Relaxed crystal structures

NiRhTeO6 (P42nm), relaxed in r2SCAN+U:
{"group": "P4_2nm", "cell": {"a": 4.571, "c": 9.202}, "sites": [["Ni", "2a", 0, 0, 0], ["Rh", "2a", 0, 0, 0.3333], ["Te", "2a", 0, 0, 0.667], ["O", "4c", 0.1907, 0.1907, 0.5031], ["O", "4c", 0.1962, 0.1962, 0.8298], ["O", "4c", 0.2003, 0.2003, 0.1677]]}

ZnNi3B4O10 (P1), relaxed in r2SCAN+U:
{"group": "P1", "cell": {"a": 3.104, "b": 6.178, "c": 9.135, "alpha": 104.26, "beta": 90.3, "gamma": 91.89}, "sites": [["Zn", "1a", -0.0001, 0.0019, 0.0042], ["Ni", "1a", 0.4613, 0.4207, 0.7079], ["Ni", "1a", 0.4926, 0.8372, 0.2565], ["Ni", "1a", 0.9731, 0.5947, 0.463], ["B", "1a", 0.0375, 0.5332, 0.0013], ["B", "1a", 0.0661, 0.0933, 0.5276], ["B", "1a", 0.3982, 0.3371, 0.1936], ["B", "1a", 0.4319, 0.8964, 0.7175], ["O", "1a", 0.1785, 0.3574, 0.0609], ["O", "1a", 0.2888, 0.0722, 0.6592], ["O", "1a", 0.4732, 0.5239, 0.3087], ["O", "1a", 0.478, 0.6918, 0.62], ["O", "1a", 0.5034, 0.9413, 0.8668], ["O", "1a", 0.5103, 0.1258, 0.186], ["O", "1a", 0.9589, 0.3081, 0.5393], ["O", "1a", 0.9648, 0.4923, 0.852], ["O", "1a", 0.9923, 0.7384, 0.1008], ["O", "1a", 0.9886, 0.9094, 0.4124]]}

NaNi4(CO3)3(OH)3·3H2O (P63), relaxed in r2SCAN+U:
{"group": "P6_3", "cell": {"a": 10.334, "c": 6.087}, "sites": [["Na", "2a", 0, 0, -0.0112], ["Ni", "2b", "1/3", "2/3", 0.2365], ["Ni", "6c", 0.0021, 0.488, 0.1245], ["H", "6c", 0.0187, 0.2339, 0.2141], ["H", "6c", 0.0943, 0.8133, 0.2277], ["H", "6c", 0.1615, 0.4445, 0.4383], ["C", "6c", 0.2185, 0.7809, 0.8677], ["O", "6c", 0.0882, 0.4248, 0.8665], ["O", "6c", 0.0869, 0.1961, 0.2415], ["O", "6c", 0.1385, 0.5196, 0.3877], ["O", "6c", 0.1386, 0.7331, 0.6949], ["O", "6c", 0.1821, 0.7026, 0.0465]]}

NiCoV4O12 (P1), relaxed in r2SCAN+U:
{"group": "P1", "cell": {"a": 7.169, "b": 8.83, "c": 9.592, "alpha": 90.17, "beta": 94.16, "gamma": 102.12}, "sites": [["Ni", "1a", 0.0134, 0.1669, 0.0047], ["Ni", "1a", 0.0136, 0.1663, 0.505], ["Ni", "1a", 0.0001, 0.4988, 0.0003], ["Co", "1a", 0, 0.499, 0.5001], ["Co", "1a", 0.9858, 0.8326, 0.494], ["Co", "1a", 0.986, 0.8321, 0.9942], ["V", "1a", 0.7141, 0.9693, 0.2286], ["V", "1a", 0.7135, 0.9688, 0.7288], ["V", "1a", 0.2874, 0.0318, 0.2723], ["V", "1a", 0.2868, 0.0313, 0.7726], ["V", "1a", 0.7124, 0.6059, 0.2262], ["V", "1a", 0.7132, 0.6053, 0.7275], ["V", "1a", 0.2852, 0.3921, 0.2728], ["V", "1a", 0.2859, 0.3916, 0.7739], ["V", "1a", 0.5835, 0.2631, 0.0589], ["V", "1a", 0.583, 0.2622, 0.5593], ["V", "1a", 0.4185, 0.7366, 0.4403], ["V", "1a", 0.4179, 0.7357, 0.9407], ["O", "1a", 0.1637, 0.4892, 0.173], ["O", "1a", 0.168, 0.4905, 0.673], ["O", "1a", 0.8311, 0.5083, 0.3279], ["O", "1a", 0.8355, 0.5095, 0.828], ["O", "1a", 0.8463, 0.6379, 0.0855], ["O", "1a", 0.8446, 0.6393, 0.5857], ["O", "1a", 0.1541, 0.3574, 0.4147], ["O", "1a", 0.1524, 0.3588, 0.9148], ["O", "1a", 0.1788, 0.6989, 0.4459], ["O", "1a", 0.1783, 0.6964, 0.9464], ["O", "1a", 0.8235, 0.3011, 0.0552], ["O", "1a", 0.823, 0.2987, 0.5556], ["O", "1a", 0.1562, 0.021, 0.4149], ["O", "1a", 0.1557, 0.0209, 0.9152], ["O", "1a", 0.8455, 0.9818, 0.086], ["O", "1a", 0.845, 0.9815, 0.5862], ["O", "1a", 0.1684, 0.8922, 0.1724], ["O", "1a", 0.1674, 0.892, 0.6727], ["O", "1a", 0.8338, 0.1073, 0.3296], ["O", "1a", 0.8328, 0.1071, 0.8298], ["O", "1a", 0.7853, 0.7989, 0.3167], ["O", "1a", 0.7849, 0.7989, 0.8172], ["O", "1a", 0.2134, 0.2001, 0.1822], ["O", "1a", 0.213, 0.2001, 0.6827], ["O", "1a", 0.4764, 0.9147, 0.3517], ["O", "1a", 0.4752, 0.9138, 0.8522], ["O", "1a", 0.5252, 0.0859, 0.1481], ["O", "1a", 0.524, 0.0849, 0.6487], ["O", "1a", 0.4725, 0.5767, 0.351], ["O", "1a", 0.4741, 0.5764, 0.8522], ["O", "1a", 0.5257, 0.4216, 0.1471], ["O", "1a", 0.5273, 0.4213, 0.6483], ["O", "1a", 0.5257, 0.7531, 0.1025], ["O", "1a", 0.5248, 0.7537, 0.6023], ["O", "1a", 0.4767, 0.2453, 0.397], ["O", "1a", 0.4759, 0.2459, 0.8968]]}

NiAlTeO6 (P42nm), relaxed in r2SCAN+U:
{"group": "P4_2nm", "cell": {"a": 4.54, "c": 8.668}, "sites": [["Ni", "2a", 0, 0, 0], ["Al", "2a", 0, 0, 0.3308], ["Te", "2a", 0, 0, 0.6631], ["O", "4c", 0.1888, 0.1888, 0.4963], ["O", "4c", 0.1926, 0.1926, 0.1693], ["O", "4c", 0.194, 0.194, 0.8323]]}

NiAlTeO6 (Pc), relaxed in r2SCAN+U:
{"group": "Pn", "cell": {"a": 4.496, "b": 4.502, "c": 8.779, "beta": 88.57}, "sites": [["Ni", "2a", 0, 0.2484, 0], ["Al", "2a", 0.0034, 0.2559, 0.3307], ["Te", "2a", -0.0036, 0.2445, 0.6648], ["O", "2a", 0.1921, 0.441, 0.498], ["O", "2a", 0.8105, 0.0595, 0.496], ["O", "2a", 0.1947, 0.4549, 0.1727], ["O", "2a", 0.8075, 0.0663, 0.1677], ["O", "2a", 0.1958, 0.4349, 0.8333], ["O", "2a", 0.8031, 0.0409, 0.8284]]}

MgNi3B4O10 (P1), relaxed in r2SCAN+U:
{"group": "P1", "cell": {"a": 3.093, "b": 6.189, "c": 9.114, "alpha": 104.33, "beta": 90.14, "gamma": 91.69}, "sites": [["Mg", "1a", 0.0038, 0.0103, 0.0095], ["Ni", "1a", 0.4592, 0.4203, 0.7074], ["Ni", "1a", 0.4936, 0.8366, 0.2563], ["Ni", "1a", 0.9727, 0.5957, 0.4643], ["B", "1a", 0.0347, 0.5349, 0.0017], ["B", "1a", 0.0666, 0.0931, 0.528], ["B", "1a", 0.3979, 0.338, 0.1931], ["B", "1a", 0.4322, 0.8972, 0.7197], ["O", "1a", 0.1694, 0.3574, 0.0615], ["O", "1a", 0.291, 0.0726, 0.6592], ["O", "1a", 0.4751, 0.5232, 0.3084], ["O", "1a", 0.4741, 0.692, 0.621], ["O", "1a", 0.5084, 0.9438, 0.8681], ["O", "1a", 0.5097, 0.1251, 0.182], ["O", "1a", 0.959, 0.3075, 0.5386], ["O", "1a", 0.9606, 0.4919, 0.8522], ["O", "1a", 0.9951, 0.7406, 0.1], ["O", "1a", 0.9886, 0.9092, 0.4124]]}
